Relaxed structures: BaCu on amorphous SiO2

The learned potential PET-MAD made the oxide and the electrode by melting and quenching. DFT then relaxed the atoms toward forces of 0.1 eV/Å.

A periodic stack of oxide and electrode (Ba16Cu16O68Si34), relaxed in r2SCAN:
134
Lattice="10.5 0 0 0 10.5 0 0 0 24.6806" pbc="T T T"
Si 2.48 7.585 0.045
O 6.662 7.993 0.173
O 9.065 9.189 0.213
O 2.075 6.033 0.323
Si 5.269 8.841 0.339
O 8.63 3.468 0.416
Si 3.132 2.733 0.85
O 6.739 1.654 1.05
Si 8.03 8.25 1.011
O 2.023 8.572 1.235
O 8.842 6.88 1.437
Si 8.101 2.397 1.543
O 2.355 1.587 1.669
O 9.247 1.295 1.878
O 3.802 3.759 1.914
O 5.017 9.157 1.913
O 7.543 8.842 2.447
O 0.259 9.679 2.708
Si 1.762 9.024 2.773
O 7.7 3.166 2.933
Si 9.003 6.552 2.999
Si 9.975 0.552 3.142
Si 6.092 9.234 3.122
Si 2.203 1.315 3.256
O 2.648 10.249 3.432
Si 3.835 3.767 3.528
O 9.97 5.313 3.571
O 2.187 7.696 3.631
O 0.667 1.526 3.698
O 7.555 6.316 3.721
O 6.329 0.171 3.786
O 3.13 5.143 3.991
O 9.813 7.617 3.996
O 3.101 2.401 4.072
O 5.342 3.647 4.071
O 8.939 0.349 4.334
Si 6.873 3.205 4.322
O 5.526 8.252 4.272
Si 2.644 6.531 4.669
Si 10.303 6.311 4.882
Si 7.466 0.267 5.097
O 7.079 1.937 5.305
Si 7.584 5.923 5.303
O 7.428 4.328 5.371
O 1.264 6.211 5.509
O 3.787 6.987 5.703
Si 5.227 7.759 5.787
O 9.086 6.142 5.986
O 6.458 6.704 6.126
Ba 4.951 0.78 6.982
O 5.183 8.77 7.01
Ba 9.019 3.209 7.379
Ba 7.878 8.583 8.22
Cu 8.191 1.032 9.42
Ba 4.011 7.813 9.382
Cu 7.469 5.483 10.001
Ba 0.943 0.946 10.267
Ba 5.773 2.549 10.427
Cu 8.94 3.411 10.422
Cu 6.857 10.079 10.905
Cu 5.218 5.633 11.075
Ba 0.064 6.147 11.087
Cu 6.652 7.572 11.175
Cu 8.712 1.346 11.723
Cu 2.735 7.241 12.399
Cu 10.257 3.077 12.527
Cu 1.237 9.102 12.679
Ba 4.244 9.996 12.876
Ba 7.425 4.66 13.041
Cu 6.819 1.281 13.135
Cu 5.062 6.989 13.057
Ba 3.018 4.213 13.192
Cu 0.534 0.876 13.304
Ba 8.589 9.011 13.304
Cu 8.979 1.737 14.192
Cu 1.025 7.072 14.16
Cu 3.329 7.003 14.831
Ba 10.421 4.275 15.658
Ba 1.194 9.842 15.973
Ba 6.48 1.657 16.208
Ba 6.263 7.327 16.376
O 3.407 0.269 17.877
Si 4.53 9.462 18.145
Ba 2.744 6.602 18.229
O 7.987 0.797 18.631
O 10.119 9.498 18.615
O 4.84 4.781 18.829
O 3.249 2.701 18.862
O 5.936 7.115 18.904
O 5.689 10.468 18.986
Si 3.002 1.132 19.182
O 5.92 2.536 19.189
Si 8.748 10.067 19.385
O 1.456 0.781 19.492
Si 6.627 1.13 19.537
Si 4.56 3.364 19.555
O 3.803 8.935 19.712
Si 5.56 5.922 19.815
Si 0.502 10.076 19.919
O 7.744 8.956 19.985
O 3.863 0.868 20.548
O 9.669 0.205 20.607
O 6.655 5.118 20.778
O 4.216 6.183 20.819
O 1.103 8.882 20.83
O 7.276 1.25 21.02
Si 4.151 9.817 21.036
O 4.224 3.607 21.126
Si 7.064 8.726 21.465
O 5.665 9.565 21.589
Si 4.01 5.006 21.946
O 6.642 7.27 21.968
Si 6.684 5.703 22.323
O 3.067 9.691 22.268
Si 7.775 1.829 22.448
O 8.716 3.15 22.417
O 8.312 9.048 22.438
Si 1.557 9.118 22.393
O 2.54 5.057 22.611
O 5.261 5.214 22.989
O 0.346 9.974 23.073
O 6.371 2.094 23.202
O 7.928 5.374 23.303
O 1.679 7.819 23.327
O 8.627 0.852 23.418
Si 9.258 9.878 23.432
Si 8.989 4.18 23.661
O 0.016 4.769 23.664
Si 1.624 4.858 23.953
O 5.478 10.285 24.308
Si 5.724 1.382 24.495
O 4.061 7.91 24.478
O 4.292 2.082 24.65
O 2.047 3.45 24.599

A periodic stack of oxide and electrode (Ba16Cu16O68Si34), relaxed in r2SCAN:
134
Lattice="10.5 0 0 0 10.5 0 0 0 25.6567" pbc="T T T"
O 3.523 0.7 0.192
O 1.036 6.448 0.424
O 2.454 4.178 0.777
O 4.988 9.123 1.045
Si 6.404 8.381 1.287
Si 4.019 10.331 1.446
O 9.706 8.208 1.453
Si 0.22 6.974 1.731
O 7.468 9.495 1.799
O 1.383 1.973 2.049
Si 2.29 3.336 2.15
O 2.677 9.687 2.102
O 9.695 0.316 2.223
O 9.923 5.639 2.246
O 6.243 7.152 2.314
Si 8.968 9.358 2.356
O 4.857 0.746 2.511
Si 0.022 1.547 2.869
O 3.689 3.029 2.889
O 3.722 7.4 2.925
O 1.187 7.579 2.895
O 9.733 2.992 3.015
Si 2.543 8.44 3.131
O 1.499 4.301 3.213
Si 10.369 4.476 3.276
Si 4.572 1.865 3.634
Si 5.173 6.949 3.555
O 8.868 8.847 3.897
O 4.989 5.513 4.148
O 5.846 2.568 4.337
O 0.398 0.996 4.357
O 5.55 8.117 4.629
O 2.544 9.112 4.617
O 3.579 1.195 4.761
O 10.15 5.06 4.754
O 7.52 4.749 4.978
Si 6.593 3.463 5.538
Ba 3.318 4.547 5.524
Si 8.652 8.68 5.49
Si 3.167 10.31 5.542
Si 8.845 5.391 5.657
Si 0.251 0.539 5.898
O 8.864 7.054 5.887
O 7.273 9.218 6.145
O 9.905 9.617 6.116
O 7.706 2.471 6.256
Si 5.649 8.465 6.251
O 4.459 9.768 6.347
O 1.806 0.232 6.444
O 5.525 3.975 6.601
O 10.168 1.785 6.771
O 9.097 4.543 7.022
Si 8.873 2.864 7.402
Ba 0.788 7.654 7.986
Ba 6.397 5.584 8.546
Ba 7.223 0.044 9.086
Ba 1.185 1.663 9.11
Cu 8.787 2.934 9.68
Cu 10.28 5.158 9.798
Cu 9.015 7.27 10.16
Cu 10.469 9.375 10.477
Cu 6.806 2.927 11.006
Cu 8.256 4.976 11.005
Cu 5.085 7.149 11.183
Ba 2.959 4.506 11.258
Cu 9.553 1.089 11.444
Cu 10.416 3.417 11.469
Ba 2.904 9.492 11.662
Cu 8.515 9.176 11.759
Cu 5.985 4.977 11.857
Cu 7.295 0.786 12.094
Cu 7.372 7.03 12.073
Cu 6.107 9.153 12.18
Ba 0.04 6.72 12.663
Cu 1.09 1.782 12.838
Cu 0.053 10.051 12.962
Ba 4.774 1.768 13.578
Ba 8.413 3.387 13.724
Ba 4.888 6.766 14.184
Ba 7.889 9.531 14.76
Ba 1.468 10.474 15.878
Ba 1.978 4.18 16.687
O 10.379 4.948 17.722
Ba 6.494 2.326 18.085
O 3.977 2.716 18.086
Ba 4.733 8.408 18.523
Si 0.398 1.932 18.667
Si 9.614 4.552 19.036
O 7.91 4.763 18.977
O 0.066 0.398 19.321
O 9.695 2.944 19.338
O 1.728 2.545 19.529
Si 3.338 2.687 19.557
O 5.49 6.124 19.61
O 10.27 8.216 19.814
Si 7.047 5.63 20.038
O 3.717 4.148 20.249
O 10.044 5.545 20.327
O 7.904 6.938 20.436
Si 10.461 9.748 20.426
Si 5.039 0.323 20.557
O 3.984 1.611 20.582
Si 9.546 7.042 20.703
Si 4.811 5.13 20.834
O 3.953 9.542 21.04
O 6.357 4.618 21.168
O 9.088 9.924 21.316
O 1.291 9.77 21.367
O 6.031 0.615 21.862
O 4.146 5.922 22.034
Si 2.697 9.435 22.09
O 9.684 7.595 22.257
Si 8.858 8.981 22.635
O 2.592 7.914 22.666
O 10.166 2.086 22.94
O 7.36 8.432 22.924
Si 3.618 6.819 23.267
O 2.983 10.405 23.346
Si 6.098 0.912 23.439
O 7.579 1.517 23.815
O 4.927 7.585 23.821
O 9.315 10.022 23.826
Si 9.17 1.164 23.928
O 4.794 1.811 23.867
Si 6.251 8.464 24.11
O 2.109 2.167 24.224
Si 0.559 2.631 24.24
Si 3.361 1.146 24.306
O 2.873 5.85 24.344
O 5.887 10.032 24.272
O 0.673 4.238 24.544
O 10.007 1.786 25.239
Si 1.76 5.189 25.333
O 6.886 7.88 25.477

A periodic stack of oxide and electrode (Ba16Cu16O68Si34), relaxed in r2SCAN:
134
Lattice="10.5 0 0 0 10.5 0 0 0 24.9916" pbc="T T T"
Si 2.749 5.411 0.055
O 0.482 1.984 0.212
O 1.154 5.476 0.351
Si 1.213 9.433 0.42
Si 0.018 6.614 0.537
O 0.765 7.993 0.962
O 3.51 4.622 1.271
Si 3.722 3.006 1.419
O 5.588 8.305 1.424
Si 1.035 1.583 1.674
O 9.477 6.179 1.693
O 1.228 10.46 1.7
O 2.354 2.39 2.034
O 4.88 2.548 2.425
O 6.06 0.153 2.599
O 8.557 8.536 2.725
O 10.449 1.884 2.847
Si 5.582 9.032 2.939
Si 9.061 7.085 2.975
O 3.853 9.337 3.189
Si 5.562 1.444 3.42
O 10.492 7.22 3.858
O 9.787 4.223 3.957
O 8.086 6.171 3.987
O 6.708 2.296 4.178
Si 10.284 2.727 4.226
Ba 10.027 9.895 4.186
O 4.624 0.875 4.647
Si 3.565 10.121 4.561
O 2.106 0.341 4.687
Si 8.854 5.104 4.948
O 9.094 1.939 5.019
O 1.112 2.681 5.114
O 1.738 5.581 5.09
Si 0.584 6.706 5.277
Si 7.606 2.476 5.499
O 7.806 4.14 5.729
Ba 5.899 7.136 5.652
O 4.088 4.291 5.788
Si 1.679 1.373 5.941
O 3.68 9.167 5.907
O 9.805 5.932 5.98
O 1.201 7.999 6.027
Si 2.86 5.273 6.206
O 0.562 0.619 6.748
O 3.397 6.736 6.707
O 2.997 1.876 6.757
O 7.18 1.825 6.868
Si 2.625 8.286 7.007
Si 3.811 3.283 7.237
O 2.45 4.377 7.524
Ba 5.139 0.348 7.961
Ba 9.06 0.015 8.147
Ba 6.95 4.038 8.62
Cu 6.511 8.069 8.815
Ba 3.504 5.962 9.609
Cu 6.935 9.883 10.515
Cu 7.549 1.715 10.58
Ba 0.245 2.984 10.803
Cu 5.388 8.07 10.918
Ba 8.838 7.041 11.023
Ba 2.245 9.236 11.062
Cu 9.113 0.028 11.499
Cu 7.652 4.006 11.766
Cu 6.017 5.868 11.87
Cu 1.803 5.916 12.179
Cu 4.03 7.005 12.646
Ba 4.644 2.944 12.692
Cu 8.175 1.882 12.835
Cu 9.451 3.862 13.464
Cu 1.397 3.886 13.568
Cu 7.714 5.626 13.651
Ba 6.462 9.098 13.703
Cu 3.073 5.508 14.229
Cu 5.476 5.926 14.357
Ba 0.159 0.85 14.481
Ba 0.149 6.434 14.768
Cu 4.37 4.137 15.591
Ba 7.523 3.293 15.934
O 9.095 1.031 16.472
Ba 4.092 6.822 17.073
Ba 3.748 1.68 17.316
Si 9.365 1.007 18.028
O 10.048 2.508 18.355
O 10.44 10.322 18.485
O 0.136 7.58 18.85
O 5.419 0.313 19.031
O 8.062 0.857 18.981
O 0.639 4.896 18.999
Si 6.589 1.657 19.074
Si 10.462 3.486 19.544
Si 0.004 9.089 19.529
Si 0.69 6.339 19.766
O 2.228 6.778 20.149
O 3.936 8.793 20.062
Si 5.141 9.869 20.327
O 9.147 9.056 20.366
O 1.024 2.704 20.511
O 9.209 3.944 20.499
O 1.333 9.215 20.485
O 6.54 1.982 20.739
O 6.493 9.047 20.659
Si 2.598 8.24 20.816
O 10.305 6.206 21.128
Si 7.932 9.057 21.398
O 4.682 0.347 21.546
Si 9.591 4.884 21.789
Si 5.575 1.662 21.979
Si 0.875 2.647 22.132
O 4.682 2.96 22.346
O 8.002 7.735 22.289
O 2.852 8.077 22.398
O 8.083 10.325 22.369
O 10.385 1.475 22.619
O 0.232 4.067 22.613
O 8.337 5.258 22.737
O 2.269 2.295 22.823
O 6.25 1.293 23.406
Si 3.524 3.077 23.453
Si 8.232 6.713 23.491
O 3.078 4.609 23.678
Si 7.476 0.336 23.781
O 5.035 8.503 23.817
Si 3.458 8.221 23.899
Si 10.149 1.049 24.154
O 9.695 6.891 24.171
O 0.124 10.014 24.364
O 8.6 1.224 24.524
O 7.048 6.942 24.576
O 2.65 9.391 24.681
O 7.173 9.588 24.734
O 3.281 6.895 24.8
O 3.929 2.446 24.895
Si 6.209 8.314 24.946

A periodic stack of oxide and electrode (Ba16Cu16O68Si34), relaxed in r2SCAN:
134
Lattice="10.5 0 0 0 10.5 0 0 0 24.8491" pbc="T T T"
Si 7.462 4.016 0.292
O 6.165 4.994 0.376
O 3.638 8.848 0.365
O 0.254 2.85 0.63
O 8.796 4.718 0.88
Si 4.717 5.459 0.946
O 2.78 2.313 1.147
O 8.517 9.305 1.054
O 7.191 2.703 1.229
Si 10.194 4.138 1.431
O 0.798 5.319 1.355
O 4.712 6.88 1.751
Si 3.614 8.087 1.824
O 4.195 4.339 1.981
O 2.145 7.463 2.054
O 9.999 7.446 2.243
Si 3.723 2.833 2.342
O 5.021 1.851 2.426
Si 0.858 6.582 2.372
Si 9.258 8.871 2.421
Si 6.568 2.276 2.661
O 10.358 9.938 2.945
O 9.972 3.803 3.018
O 3.88 9.12 3.029
O 7.445 1.113 3.414
O 8.073 8.797 3.534
O 6.529 3.513 3.736
O 2.957 2.905 3.757
O 0.912 5.885 3.858
O 7.301 6.255 3.867
Si 0.027 4.593 4.321
Si 7.162 7.808 4.394
O 1.301 1.027 4.472
Si 0.292 10.276 4.487
O 5.685 8.293 4.643
Si 4.235 9.028 4.629
Si 7.971 0.951 4.965
Si 2.039 2.366 5.012
O 4.39 0.02 5.249
O 9.388 0.253 5.206
O 0.915 3.598 5.213
Si 6.685 3.298 5.34
O 9.328 5.093 5.298
Si 7.889 5.799 5.341
O 0.775 8.993 5.298
O 3.214 8.104 5.461
O 8.085 2.477 5.569
O 6.891 0.172 5.895
O 5.503 2.395 5.949
O 7.859 7.369 5.874
O 6.834 4.76 6.043
Si 5.378 0.768 6.326
O 2.756 2.364 6.407
Ba 3.166 5.225 6.442
Si 1.866 8.382 6.611
Ba 9.267 9.101 7.675
O 5.041 0.58 7.857
Ba 9.686 3.57 8.299
Ba 2.394 0.89 8.588
Ba 5.749 2.642 9.688
Ba 5.562 9.127 9.783
Ba 1.699 7.357 9.901
Cu 8.367 0.619 10.184
Cu 10.368 9.76 10.713
Cu 10.409 1.687 10.819
Cu 1.76 0.373 11.802
Cu 4.19 0.773 11.806
Cu 6.733 0.654 11.943
Ba 1.932 3.569 12.114
Cu 3.223 8.961 12.196
Cu 9.164 0.313 12.621
Ba 8.355 7.895 12.583
Ba 8.555 3.15 13.235
Cu 0.806 9.197 13.258
Cu 5.292 9.664 13.276
Cu 0.637 1.064 13.873
Cu 2.943 0.034 13.968
Cu 7.164 0.439 14.276
Ba 4.616 2.626 14.669
Cu 9.343 9.934 14.906
Ba 3.896 7.11 14.981
Cu 6.937 8.844 15.335
Cu 4.874 10.139 15.612
O 3.604 4.621 16.409
Ba 8.817 6.761 16.843
Ba 1.645 0.471 16.855
Ba 7.409 0.596 17.474
Si 3.525 4.215 17.928
O 2.435 2.909 18.281
Si 6.556 4.668 18.493
O 4.994 3.958 18.604
O 7.719 3.266 18.758
O 10.391 3.894 18.999
O 2.464 5.155 18.957
Si 1.51 3.829 19.298
O 9.593 1.431 19.453
O 1.355 10.37 19.49
Si 9.099 2.999 19.57
O 8.588 7.079 19.803
Ba 2.706 8.096 19.894
O 6.543 5.436 20.042
Si 10.05 7.904 19.973
Si 0.021 0.281 20.251
O 9.555 9.464 20.45
O 1.556 3.335 20.85
Si 7.479 6.474 20.828
O 8.752 3.277 21.124
O 0.146 7.263 21.479
O 6.689 7.777 21.464
O 0.335 0.919 21.752
O 8.2 5.712 22.073
O 2.388 5.306 22.179
Si 1.409 4.01 22.308
Si 8.792 4.243 22.405
O 10.384 4.363 22.749
O 4.955 9.537 22.708
O 3.38 7.555 22.835
Si 6.364 8.631 22.783
O 1.116 9.188 22.903
Si 0.321 7.762 23.001
Si 0.572 0.19 23.167
O 7.475 9.595 23.39
Si 2.664 6.236 23.458
O 2.063 3.251 23.571
O 7.878 3.633 23.614
O 9.452 7.998 23.822
Si 4.307 8.482 23.795
O 1.213 6.769 23.932
O 9.693 0.15 24.002
O 5.741 7.686 23.99
O 1.604 0.871 24.194
Si 8.77 9.382 24.315
O 3.609 5.614 24.6
Si 1.668 2.338 24.845

A periodic stack of oxide and electrode (Ba16Cu16O68Si34), relaxed in r2SCAN:
134
Lattice="10.5 0 0 0 10.5 0 0 0 24.9952" pbc="T T T"
O 0.507 1.96 0.007
Si 10.306 6.29 0.055
Si 10.065 3.298 0.169
O 3.551 8.458 0.474
O 6.319 10.22 0.46
O 0.071 4.772 0.594
O 10.449 9.932 0.683
Si 4.614 5.357 1.022
O 3.13 5.996 1.241
O 5.799 6.505 1.242
O 9.904 7.368 1.209
O 8.984 2.905 1.322
Si 3.025 7.562 1.719
Si 0.096 8.733 1.786
O 7.861 5.099 2.143
O 1.593 8.216 2.104
Si 6.524 10.419 2.051
O 8.079 0.35 2.286
O 5.189 4.477 2.287
O 5.513 1.112 2.549
Si 8.633 3.795 2.622
Si 6.375 5.657 2.562
O 3.936 7.566 3.046
O 6.141 9.128 2.977
O 9.969 9.37 3.174
Si 9.213 0.296 3.447
O 10.037 4.091 3.423
O 10.389 1.476 3.56
O 7.74 2.94 3.697
Si 4.476 0.929 3.773
O 3.811 9.972 3.752
O 3.31 2.025 3.92
Si 4.818 8.653 3.861
O 6.42 6.252 4.005
Si 0.08 2.907 4.384
O 8.338 0.608 4.831
O 1.492 3.362 5.023
Si 8.059 2.208 5.111
O 5.267 0.969 5.223
Si 2.804 2.454 5.417
O 4.977 8.315 5.41
O 9.515 2.771 5.654
O 4.192 3.223 6.068
O 6.927 2.663 6.173
Ba 5.624 6.016 6.251
Si 5.405 2.09 6.392
O 2.356 1.368 6.49
Ba 3.769 9.715 7.242
O 5.208 1.491 7.84
Ba 0.219 1.737 8.223
Ba 10.455 6.662 8.347
Ba 3.883 3.621 9.16
Cu 3.428 6.743 9.284
Cu 5.81 6.005 9.63
Cu 7.708 4.471 9.755
Si 9.641 9.594 9.77
Ba 6.671 0.939 9.931
Cu 5.071 8.258 10.227
Cu 10.075 4.412 10.658
Cu 2.717 1.095 10.894
Cu 1.814 5.59 10.888
Cu 1.583 3.198 11.15
Ba 1.869 8.673 11.316
Ba 8.04 7.223 11.35
Cu 4.305 6.312 11.538
Cu 5.863 4.364 11.557
Cu 4.505 2.296 11.952
Cu 8.183 3.922 12.041
Ba 9.852 1.165 12.436
Cu 3.383 4.394 12.583
Cu 2.429 2.039 13.12
Cu 6.564 2.573 13.133
Ba 4.875 9.965 13.434
Ba 0.42 4.9 13.734
Cu 4.42 2.77 14.322
Ba 5.885 5.523 14.782
Ba 2.126 1.664 16.293
Ba 7.145 1.897 16.331
Ba 8.989 8.443 16.785
Si 9.729 4.555 17.08
O 6.109 5.832 17.67
O 0.227 3.31 17.813
O 8.205 4.197 17.824
O 10.323 6.094 17.785
Ba 5.379 8.106 18.582
Si 6.939 4.883 18.662
O 1.016 0.903 18.795
O 0.985 8.399 18.814
O 7.824 7.972 19.048
Si 8.472 0.434 19.136
Si 0.548 6.777 19.098
Si 0.212 2.381 19.169
O 5.948 3.744 19.352
O 1.81 5.82 19.518
O 9.233 1.913 19.561
Si 0.707 9.91 19.555
O 9.633 9.901 19.831
O 7.58 5.583 19.978
O 7.175 0.301 20.199
Si 8.319 7.009 20.228
O 0.991 3.305 20.282
O 9.938 6.78 20.256
O 3.508 3.923 20.401
Si 2.017 4.552 20.566
Si 5.062 3.492 20.707
O 1.627 10.042 20.874
O 5.288 1.919 21.102
Si 6.671 1.125 21.489
O 7.926 7.448 21.73
O 7.835 2.18 21.915
O 5.48 4.358 22.003
O 1.749 5.248 22.026
O 1.093 7.921 22.176
Si 1.442 9.503 22.393
O 6.489 0.206 22.808
Si 1.828 6.634 22.872
O 3.379 7.045 23.109
O 2.829 9.608 23.215
O 0.344 10.409 23.16
Si 7.886 7.066 23.298
Si 8.146 2.447 23.472
Si 5.968 4.537 23.537
O 5.276 8.666 23.534
O 6.762 5.94 23.565
O 9.373 3.477 23.701
O 9.241 6.394 23.856
Si 3.75 8.438 23.873
O 6.821 3.224 24.032
O 7.736 8.52 24.025
Si 6.515 9.586 23.984
O 8.709 1.052 24.194
O 1.227 6.625 24.365
Si 10.255 0.565 24.529
O 4.71 4.652 24.562

A periodic stack of oxide and electrode (Ba16Cu16O68Si34), relaxed in r2SCAN:
134
Lattice="10.5 0 0 0 10.5 0 0 0 24.2039" pbc="T T T"
Si 6.072 4.856 0.344
O 4.889 9.405 0.422
O 8.385 2.615 0.476
O 2.36 4.555 0.541
Si 3.271 5.894 0.521
O 7.379 9.899 0.743
Si 3.601 10.35 0.803
O 0.076 5.495 1.018
O 4.782 5.559 0.978
Si 10.268 7.086 0.964
O 8.646 7.197 1.067
O 2.377 9.325 1.079
O 0.349 2.795 1.183
Si 1.036 4.258 1.444
O 7.207 4.902 1.502
Si 9.376 2.288 1.718
O 2.829 6.817 1.781
O 3.728 0.725 2.143
O 9.213 0.701 2.114
Si 7.901 6.225 2.116
Si 7.685 0.037 2.223
O 0.523 7.888 2.176
Si 2.117 8.214 2.203
O 6.761 1.28 2.643
O 3.918 3.319 2.593
O 6.657 6.995 2.832
O 9.005 3.218 2.985
O 1.256 4.277 3.052
O 9.039 5.949 3.209
Si 3.768 1.912 3.266
O 7.519 9.389 3.414
O 2.774 8.714 3.603
Ba 4.739 5.197 3.776
Si 6.41 2.361 3.908
Si 6.848 8.058 4.067
O 2.314 2.007 4.155
O 4.942 1.584 4.386
Si 1.414 3.376 4.391
Si 8.934 3.163 4.615
O 5.295 8.116 4.631
Si 9.125 6.141 4.816
Si 3.627 8.228 4.942
O 7.787 2.077 5.011
O 10.498 2.737 4.986
O 7.934 7.302 5.085
O 3.011 6.716 5.188
O 8.69 4.63 5.331
O 0.142 6.46 5.276
O 1.996 4.416 5.477
Ba 1.363 0.218 6.045
Si 1.654 6.001 6.083
O 3.336 9.15 6.184
Ba 5.574 2.538 8.092
Cu 2.57 1.582 8.562
Ba 3.8 8.098 8.651
Ba 0.574 4.023 8.884
Cu 4.009 0.503 10.097
Cu 3.339 2.93 10.495
Ba 0.796 0.515 10.696
Cu 4.819 4.858 10.679
Cu 8.262 2.257 10.89
Cu 5.736 2.529 11.156
Ba 6.717 9.938 11.435
Cu 5.045 7.126 11.57
Ba 2.127 5.977 12.014
Cu 10.23 3.178 12.124
Cu 3.698 9.161 12.087
Ba 7.616 4.994 12.186
Cu 3.811 1.191 12.31
Cu 2.035 2.819 12.628
Cu 4.374 3.702 12.913
Cu 8.439 2.053 13.384
Cu 5.986 1.773 13.487
Ba 1.414 10.115 14.184
Cu 4.638 10.353 14.153
Cu 3.538 2.054 14.571
Ba 4.766 7.25 14.874
Ba 0.677 3.593 15.243
Ba 7.681 10.116 15.598
Ba 6.118 3.36 16.027
Ba 3.979 0.13 17.373
O 6.567 1.026 17.486
Si 5.602 8.12 18.142
O 8.859 1.739 18.56
Ba 8.783 7.041 18.559
Si 7.249 1.434 18.867
O 1.208 1.784 18.943
O 6.126 6.622 18.884
O 3.869 2.392 19.19
O 6.5 2.865 19.269
Si 10.146 1.827 19.523
O 0.725 5.589 19.588
O 5.489 9.079 19.63
Si 2.47 2.059 19.971
Si 5.101 3.115 20.033
O 4.836 4.696 20.107
O 7.085 0.51 20.181
O 10.023 3.288 20.29
Si 5.806 5.979 20.319
O 7.99 8.498 20.302
O 10.094 0.593 20.545
Si 6.766 9.44 20.618
Si 0.73 4.289 20.662
O 2.071 3.395 20.788
O 2.637 6.998 20.799
O 2.805 0.811 20.928
O 7.261 5.439 20.877
Si 1.111 6.581 20.878
O 0.166 7.858 21.112
O 5.118 6.966 21.405
O 4.992 2.498 21.526
O 0.792 5.335 21.926
Si 3.682 7.457 21.945
Si 10.191 0.363 22.132
O 3.476 9.048 22.123
O 7.443 2.438 22.234
O 6.421 9.42 22.286
Si 2.691 10.449 22.301
Si 7.889 5.626 22.364
O 8.626 7.014 22.474
Si 9.758 8.119 22.463
O 1.118 10.259 22.531
O 9.225 9.647 22.578
O 9.943 1.823 22.791
Si 5.94 2.343 22.819
O 8.897 4.419 22.795
Si 8.724 2.836 23.119
O 3.301 6.68 23.323
O 6.63 5.756 23.353
O 5.813 1.009 23.641
O 3.208 0.679 23.65
O 0.194 7.762 23.76
Si 6.201 9.962 23.803
O 5.628 3.463 23.929

A periodic stack of oxide and electrode (Ba16Cu16O68Si34), relaxed in r2SCAN:
134
Lattice="10.5 0 0 0 10.5 0 0 0 25.9484" pbc="T T T"
O 7.597 7.214 0.237
O 2.961 6.929 0.279
O 6.075 5.019 0.623
Si 4.031 8.065 0.682
Si 5.798 3.482 1.043
O 9.952 3.463 1.07
O 7.261 2.788 1.189
Si 0.833 4.331 1.202
Si 6.596 6.429 1.233
O 7.966 9.652 1.224
O 5.306 7.383 1.424
O 2.158 3.432 1.482
O 3.426 9.113 1.747
Si 8.722 2.814 1.914
O 3.248 1.187 2.203
O 9.134 1.296 2.263
O 4.778 3.398 2.32
Si 3.259 2.777 2.467
O 0.625 5.324 2.462
Si 8.627 10.286 2.545
O 7.415 6.084 2.603
Si 3.18 10.221 2.879
O 9.837 9.326 2.975
O 8.486 3.688 3.261
O 1.768 9.959 3.598
Si 8.054 5.156 3.774
O 7.551 10.355 3.764
Si 0.485 5.927 3.946
O 0.931 7.47 3.925
O 2.821 3.061 3.997
Si 0.525 9.03 4.03
O 4.306 10.184 4.05
O 9.406 5.815 4.4
O 5.294 7.106 4.572
O 6.858 4.937 4.883
O 1.507 5.153 4.955
Si 2.691 4.079 5.237
Si 5.492 5.666 5.345
O 4.164 4.788 5.43
Si 7.372 10.317 5.362
O 0.06 9.321 5.535
Si 4.488 10.471 5.626
O 5.995 0.596 5.803
O 7.095 8.749 5.842
Si 5.69 7.949 5.932
O 8.599 0.401 6.219
O 3.347 0.845 6.289
O 0.679 1.229 6.306
O 4.542 8.995 6.378
O 2.353 3.249 6.575
Si 10.194 10.427 6.732
O 5.809 6.512 6.797
Si 2.101 1.673 6.979
O 2.079 1.434 8.554
Ba 7.593 10.298 8.978
Ba 6.844 5.657 9.215
Ba 1.793 9.499 9.592
Ba 0.164 2.606 9.882
Ba 4.832 2.055 11.505
Cu 8.433 0.733 11.692
Cu 0.246 0.146 12.027
Ba 8.797 8.127 12.52
Ba 1.964 5.319 12.597
Cu 2.567 0.224 12.759
Cu 1.269 2.221 12.88
Ba 4.744 8.144 12.871
Cu 1.511 8.551 12.929
Cu 6.708 0.446 13.389
Ba 8.497 3.217 13.596
Cu 3.324 2.706 14.123
Cu 4.36 0.362 14.384
Cu 5.03 4.611 14.496
Cu 5.67 2.309 14.608
Cu 6.833 6.258 14.828
Cu 1.147 3.318 14.997
Cu 2.346 7.305 14.993
Ba 0.726 10.294 15.41
Cu 2.87 4.948 15.591
Cu 4.581 6.736 15.764
Cu 3.726 9.059 15.873
Ba 10.176 6.146 16.16
Ba 6.785 9.408 16.337
Ba 3.364 1.76 17.174
Ba 6.589 4.693 17.529
O 8.912 5.254 18.308
Si 10.262 8.78 18.398
O 0.193 7.106 18.812
Ba 2.896 7.769 19.051
Si 9.91 5.794 19.427
O 3.3 0.089 19.477
O 1.65 2.238 19.58
O 0.645 4.723 19.699
O 9.796 9.237 19.987
Si 2.337 0.954 20.386
Si 0.757 3.319 20.446
O 9.771 2.713 20.625
Ba 5.646 0.393 20.665
O 9.199 6.087 20.848
O 1.164 0.201 21.209
O 7.25 2.485 21.344
O 2.593 6.723 21.307
O 3.374 1.724 21.445
Si 10.25 9.899 21.362
Si 8.829 2.035 21.717
Si 5.619 7.8 21.655
O 9.048 0.457 21.776
O 3.811 4.37 21.834
O 1.409 3.342 21.95
O 7.266 7.572 21.916
Si 8.288 6.36 22.143
Si 2.979 3.083 22.298
Si 3.476 5.937 22.337
O 7.418 5.016 22.461
O 4.949 6.594 22.569
O 10.403 8.907 22.611
Si 7.257 3.464 22.728
O 5.352 9.154 22.713
O 8.709 2.795 23.171
O 9.251 6.683 23.408
O 5.973 3.104 23.588
O 3.355 2.68 23.823
O 2.84 5.687 23.849
Si 10.149 7.947 23.881
O 5.073 0.699 24.166
Si 5.425 9.617 24.259
Si 4.82 2.268 24.367
O 1.045 7.47 24.505
O 6.919 9.43 24.819
Si 1.999 6.301 25.069
O 9.4 8.761 25.074
O 4.424 8.859 25.271
O 1.09 5.16 25.796
Si 7.979 8.756 25.823
O 4.944 2.672 25.902
